Relaxed structures from a DFT study of the surface groups on β-Si3N4(0001) with 6.0 OH and 6.0 NH per nm²

They can include metastable forms, forms that only their symmetry keeps from distorting, and reference structures, such as a clean host or a free molecule. Many lattices were held, and may come from another functional. Learned potentials proposed many of the starting structures, and made any amorphous part.

A slab (36 H, 60 N, 9 O and 45 Si atoms), relaxed in r2SCAN+rVV10 with the first 60 atoms held:
150
Lattice="13.1581 0 0 -6.5791 11.3953 0 0 0 18" pbc="T T F"
H 10.907 0.976 4.75
H 6.859 1.361 4.75
H 1.971 1.461 4.75
H 4.328 4.775 4.75
H 0.28 5.159 4.75
H 8.55 5.26 4.75
H -2.251 8.573 4.75
H 6.859 8.957 4.75
H 1.971 9.058 4.75
H 4.546 1.866 5.11
H -0.657 2.727 5.11
H 9.268 3.005 5.109
H -2.033 5.664 5.11
H 5.922 6.525 5.11
H 2.689 6.803 5.109
H 4.546 9.463 5.11
H -0.657 10.323 5.11
H -3.89 10.602 5.109
N 8.772 0 5.947
Si 10.487 0.212 5.947
Si 7.731 1.379 5.947
Si 1.52 2.207 5.947
N -0.203 2.392 5.947
N 4.609 2.426 5.947
N 8.752 2.779 5.947
N 2.193 3.798 5.947
Si 3.908 4.011 5.947
Si 1.152 5.177 5.947
Si 8.099 6.006 5.947
N -1.97 6.225 5.947
N 6.376 6.191 5.947
N 2.173 6.577 5.947
N -4.386 7.597 5.947
Si -2.672 7.809 5.947
Si 7.731 8.975 5.947
Si 1.52 9.804 5.947
N -0.203 9.989 5.947
N 4.609 10.023 5.947
N -4.406 10.375 5.947
N 4.386 0 7.399
N 10.985 1.02 7.399
N 1.97 1.372 7.399
N 6.782 1.406 7.399
Si 5.059 1.591 7.399
Si -1.152 2.42 7.399
Si 9.251 3.586 7.399
N -2.193 3.799 7.399
N 4.406 4.818 7.399
N 0.203 5.205 7.399
N 8.549 5.171 7.399
Si -1.52 5.389 7.399
Si 5.427 6.218 7.399
Si 2.672 7.384 7.399
N 4.386 7.597 7.399
N -2.173 8.617 7.399
N 1.97 8.969 7.399
N 6.782 9.003 7.399
Si 5.059 9.188 7.399
Si -1.152 10.017 7.399
Si -3.908 11.183 7.399
Si 10.492 0.198 8.847
Si 7.74 1.391 8.847
Si 1.505 2.209 8.847
N -0.221 2.397 8.849
N 4.614 2.409 8.849
N 8.765 2.791 8.849
Si 3.913 3.997 8.847
Si 1.161 5.189 8.847
Si 8.084 6.008 8.847
N -1.966 6.207 8.849
N 6.358 6.196 8.849
N 2.187 6.59 8.849
Si -2.666 7.795 8.847
Si 7.74 8.988 8.848
Si 1.504 9.806 8.847
N -0.221 9.994 8.849
N 4.614 10.005 8.849
N -4.393 10.388 8.849
N 8.772 0 8.868
N 2.193 3.798 8.868
N -4.386 7.597 8.868
N 10.996 0.995 10.298
N 1.943 1.376 10.298
N 6.799 1.428 10.298
Si 5.079 1.588 10.313
Si -1.165 2.405 10.313
Si 9.244 3.604 10.313
N 4.417 4.793 10.298
N 0.22 5.227 10.298
N 8.522 5.174 10.298
Si -1.501 5.386 10.313
Si 5.415 6.203 10.313
Si 2.665 7.403 10.313
N -2.163 8.592 10.298
N 1.943 8.972 10.298
N 6.799 9.025 10.298
Si 5.078 9.184 10.313
Si -1.164 10.002 10.313
Si -3.914 11.201 10.313
N 4.386 0 10.413
N -2.193 3.799 10.412
N 4.386 7.597 10.412
N -0.166 2.419 11.718
N 4.568 2.446 11.719
N 8.756 2.733 11.718
N -2.011 6.244 11.718
N 6.413 6.217 11.718
N 2.177 6.532 11.718
N -0.166 10.015 11.718
N 4.567 10.042 11.718
N -4.401 10.33 11.718
Si 10.469 0.223 11.765
Si 7.731 1.359 11.765
Si 1.537 2.218 11.765
Si 3.89 4.021 11.765
Si 1.152 5.157 11.765
Si 8.116 6.016 11.765
Si -2.689 7.819 11.765
Si 7.731 8.956 11.765
Si 1.537 9.814 11.765
N 8.772 0 11.889
N 2.193 3.799 11.888
N -4.386 7.597 11.889
H 4.101 1.825 12.381
H 9.527 2.641 12.382
H -0.472 3.132 12.382
H -2.477 5.623 12.381
H 2.947 6.44 12.382
H 6.108 6.931 12.382
H 4.102 9.421 12.382
H -3.631 10.238 12.382
H -0.472 10.728 12.382
H 1.873 0.441 13.004
H 11.841 1.4 13.003
H 6.024 1.959 13
H 8.451 4.24 13.005
H 5.263 5.198 13.003
H -0.554 5.756 13.004
H 1.872 8.038 13.004
H -1.318 8.998 13.004
H 6.024 9.554 13.002
O 10.923 1.092 13.069
O 6.75 1.317 13.069
O 2.063 1.392 13.07
O 4.344 4.891 13.069
O 0.173 5.115 13.07
O 8.643 5.19 13.07
O -2.236 8.688 13.07
O 6.752 8.914 13.07
O 2.063 8.988 13.07

A slab (36 H, 60 N, 9 O and 45 Si atoms), relaxed in rev-vdW-DF2 with the first 60 atoms held:
150
Lattice="13.1581 0 0 -6.5791 11.3953 0 0 0 18" pbc="T T F"
H 10.907 0.976 4.75
H 6.859 1.361 4.75
H 1.971 1.461 4.75
H 4.328 4.775 4.75
H 0.28 5.159 4.75
H 8.55 5.26 4.75
H -2.251 8.573 4.75
H 6.859 8.957 4.75
H 1.971 9.058 4.75
H 4.546 1.866 5.11
H -0.657 2.727 5.11
H 9.268 3.005 5.109
H -2.033 5.664 5.11
H 5.922 6.525 5.11
H 2.689 6.803 5.109
H 4.546 9.463 5.11
H -0.657 10.323 5.11
H -3.89 10.602 5.109
N 8.772 0 5.947
Si 10.487 0.212 5.947
Si 7.731 1.379 5.947
Si 1.52 2.207 5.947
N -0.203 2.392 5.947
N 4.609 2.426 5.947
N 8.752 2.779 5.947
N 2.193 3.798 5.947
Si 3.908 4.011 5.947
Si 1.152 5.177 5.947
Si 8.099 6.006 5.947
N -1.97 6.225 5.947
N 6.376 6.191 5.947
N 2.173 6.577 5.947
N -4.386 7.597 5.947
Si -2.672 7.809 5.947
Si 7.731 8.975 5.947
Si 1.52 9.804 5.947
N -0.203 9.989 5.947
N 4.609 10.023 5.947
N -4.406 10.375 5.947
N 4.386 0 7.399
N 10.985 1.02 7.399
N 1.97 1.372 7.399
N 6.782 1.406 7.399
Si 5.059 1.591 7.399
Si -1.152 2.42 7.399
Si 9.251 3.586 7.399
N -2.193 3.799 7.399
N 4.406 4.818 7.399
N 0.203 5.205 7.399
N 8.549 5.171 7.399
Si -1.52 5.389 7.399
Si 5.427 6.218 7.399
Si 2.672 7.384 7.399
N 4.386 7.597 7.399
N -2.173 8.617 7.399
N 1.97 8.969 7.399
N 6.782 9.003 7.399
Si 5.059 9.188 7.399
Si -1.152 10.017 7.399
Si -3.908 11.183 7.399
N 8.772 0 8.887
Si 10.495 0.205 8.864
Si 7.733 1.39 8.864
Si 1.509 2.204 8.863
N -0.22 2.4 8.861
N 4.611 2.407 8.861
N 8.768 2.789 8.861
N 2.193 3.799 8.887
Si 3.916 4.003 8.864
Si 1.154 5.189 8.863
Si 8.088 6.002 8.864
N -1.968 6.206 8.861
N 6.358 6.199 8.862
N 2.189 6.588 8.861
N -4.386 7.597 8.887
Si -2.663 7.802 8.863
Si 7.733 8.987 8.864
Si 1.509 9.801 8.863
N -0.221 9.997 8.861
N 4.611 10.004 8.861
N -4.39 10.386 8.861
N 11.003 0.991 10.327
N 1.936 1.371 10.327
N 6.799 1.436 10.328
Si 5.072 1.594 10.339
Si -1.156 2.408 10.338
Si 9.242 3.596 10.339
N 4.424 4.789 10.328
N 0.219 5.235 10.327
N 8.515 5.169 10.328
Si -1.507 5.392 10.338
Si 5.423 6.206 10.339
Si 2.663 7.394 10.338
N -2.155 8.588 10.327
N 1.936 8.968 10.327
N 6.798 9.033 10.327
Si 5.072 9.191 10.338
Si -1.156 10.004 10.338
Si -3.916 11.192 10.338
N 4.386 0 10.435
N -2.193 3.798 10.435
N 4.386 7.597 10.435
Si 10.476 0.227 11.81
Si 7.724 1.362 11.81
Si 1.538 2.209 11.81
N -0.173 2.425 11.767
N 4.566 2.436 11.768
N 8.766 2.736 11.767
Si 3.896 4.025 11.81
Si 1.145 5.16 11.81
Si 8.117 6.008 11.81
N -2.014 6.234 11.767
N 6.406 6.224 11.768
N 2.187 6.534 11.767
Si -2.683 7.824 11.81
Si 7.724 8.959 11.81
Si 1.538 9.807 11.81
N -0.173 10.022 11.767
N 4.566 10.033 11.767
N -4.392 10.333 11.767
N 8.772 0 11.935
N 2.193 3.798 11.935
N -4.386 7.597 11.935
H 4.068 1.808 12.418
H 9.559 2.619 12.418
H -0.468 3.17 12.418
H -2.511 5.606 12.418
H 2.98 6.417 12.418
H 6.111 6.969 12.418
H 4.068 9.405 12.418
H -3.599 10.215 12.417
H -0.468 10.767 12.418
H 1.896 0.407 13.027
H 11.856 1.441 13.027
H 5.983 1.95 13.027
H 8.478 4.206 13.027
H 5.276 5.24 13.027
H -0.598 5.746 13.026
H 1.899 8.004 13.027
H -1.304 9.04 13.026
H 5.982 9.546 13.027
O 10.931 1.113 13.119
O 6.728 1.313 13.119
O 2.078 1.371 13.118
O 4.352 4.912 13.119
O 0.149 5.111 13.119
O 8.657 5.171 13.118
O -2.227 8.71 13.119
O 6.729 8.91 13.119
O 2.079 8.968 13.118

A slab (36 H, 60 N, 9 O and 45 Si atoms), relaxed in PBEsol with the first 60 atoms held:
150
Lattice="13.1581 0 0 -6.5791 11.3953 0 0 0 18" pbc="T T F"
H 10.907 0.976 4.75
H 6.859 1.361 4.75
H 1.971 1.461 4.75
H 4.328 4.775 4.75
H 0.28 5.159 4.75
H 8.55 5.26 4.75
H -2.251 8.573 4.75
H 6.859 8.957 4.75
H 1.971 9.058 4.75
H 4.546 1.866 5.11
H -0.657 2.727 5.11
H 9.268 3.005 5.109
H -2.033 5.664 5.11
H 5.922 6.525 5.11
H 2.689 6.803 5.109
H 4.546 9.463 5.11
H -0.657 10.323 5.11
H -3.89 10.602 5.109
N 8.772 0 5.947
Si 10.487 0.212 5.947
Si 7.731 1.379 5.947
Si 1.52 2.207 5.947
N -0.203 2.392 5.947
N 4.609 2.426 5.947
N 8.752 2.779 5.947
N 2.193 3.798 5.947
Si 3.908 4.011 5.947
Si 1.152 5.177 5.947
Si 8.099 6.006 5.947
N -1.97 6.225 5.947
N 6.376 6.191 5.947
N 2.173 6.577 5.947
N -4.386 7.597 5.947
Si -2.672 7.809 5.947
Si 7.731 8.975 5.947
Si 1.52 9.804 5.947
N -0.203 9.989 5.947
N 4.609 10.023 5.947
N -4.406 10.375 5.947
N 4.386 0 7.399
N 10.985 1.02 7.399
N 1.97 1.372 7.399
N 6.782 1.406 7.399
Si 5.059 1.591 7.399
Si -1.152 2.42 7.399
Si 9.251 3.586 7.399
N -2.193 3.799 7.399
N 4.406 4.818 7.399
N 0.203 5.205 7.399
N 8.549 5.171 7.399
Si -1.52 5.389 7.399
Si 5.427 6.218 7.399
Si 2.672 7.384 7.399
N 4.386 7.597 7.399
N -2.173 8.617 7.399
N 1.97 8.969 7.399
N 6.782 9.003 7.399
Si 5.059 9.188 7.399
Si -1.152 10.017 7.399
Si -3.908 11.183 7.399
N 8.772 0 8.885
Si 10.494 0.205 8.857
Si 7.734 1.388 8.857
Si 1.51 2.205 8.857
N -0.218 2.402 8.856
N 4.608 2.408 8.856
N 8.769 2.786 8.856
N 2.193 3.799 8.885
Si 3.915 4.003 8.857
Si 1.155 5.187 8.857
Si 8.089 6.004 8.857
N -1.971 6.206 8.856
N 6.361 6.201 8.856
N 2.19 6.585 8.856
N -4.386 7.597 8.885
Si -2.664 7.802 8.857
Si 7.734 8.985 8.857
Si 1.509 9.802 8.857
N -0.218 9.999 8.856
N 4.608 10.005 8.856
N -4.389 10.383 8.856
N 11.008 0.993 10.313
N 1.935 1.366 10.314
N 6.794 1.44 10.313
Si 5.067 1.593 10.329
Si -1.154 2.411 10.329
Si 9.244 3.592 10.329
N 4.429 4.791 10.313
N 0.215 5.239 10.313
N 8.514 5.164 10.313
Si -1.511 5.392 10.329
Si 5.425 6.21 10.329
Si 2.665 7.391 10.329
N -2.15 8.589 10.313
N 1.934 8.962 10.313
N 6.795 9.037 10.313
Si 5.068 9.19 10.329
Si -1.154 10.008 10.329
Si -3.914 11.189 10.33
N 4.386 0 10.426
N -2.193 3.798 10.426
N 4.386 7.597 10.426
Si 10.475 0.23 11.792
Si 7.721 1.36 11.792
Si 1.541 2.209 11.792
N -0.173 2.434 11.762
N 4.557 2.432 11.762
N 8.773 2.731 11.761
Si 3.896 4.029 11.792
Si 1.142 5.159 11.792
Si 8.12 6.007 11.792
N -2.021 6.23 11.762
N 6.406 6.232 11.762
N 2.194 6.53 11.762
Si -2.683 7.827 11.792
Si 7.721 8.957 11.792
Si 1.54 9.805 11.793
N -0.173 10.031 11.762
N 4.558 10.028 11.762
N -4.385 10.328 11.762
N 8.772 0 11.93
N 2.193 3.799 11.93
N -4.386 7.597 11.93
H 3.998 1.81 12.376
H 9.592 2.557 12.376
H -0.432 3.23 12.376
H -2.581 5.608 12.376
H 3.013 6.356 12.376
H 6.148 7.028 12.376
H 3.998 9.406 12.376
H -3.566 10.154 12.376
H -0.432 10.826 12.376
H 1.961 0.368 12.895
H 11.859 1.513 12.895
H 5.917 1.916 12.895
H 8.54 4.166 12.895
H 5.281 5.311 12.895
H -0.661 5.716 12.895
H 1.96 7.965 12.895
H -1.298 9.109 12.895
H 5.918 9.515 12.895
O 10.949 1.146 13.064
O 2.097 1.34 13.064
O 6.691 1.312 13.064
O 4.371 4.945 13.064
O 0.112 5.111 13.064
O 8.676 5.138 13.064
O -2.208 8.743 13.064
O 2.096 8.937 13.065
O 6.691 8.91 13.064
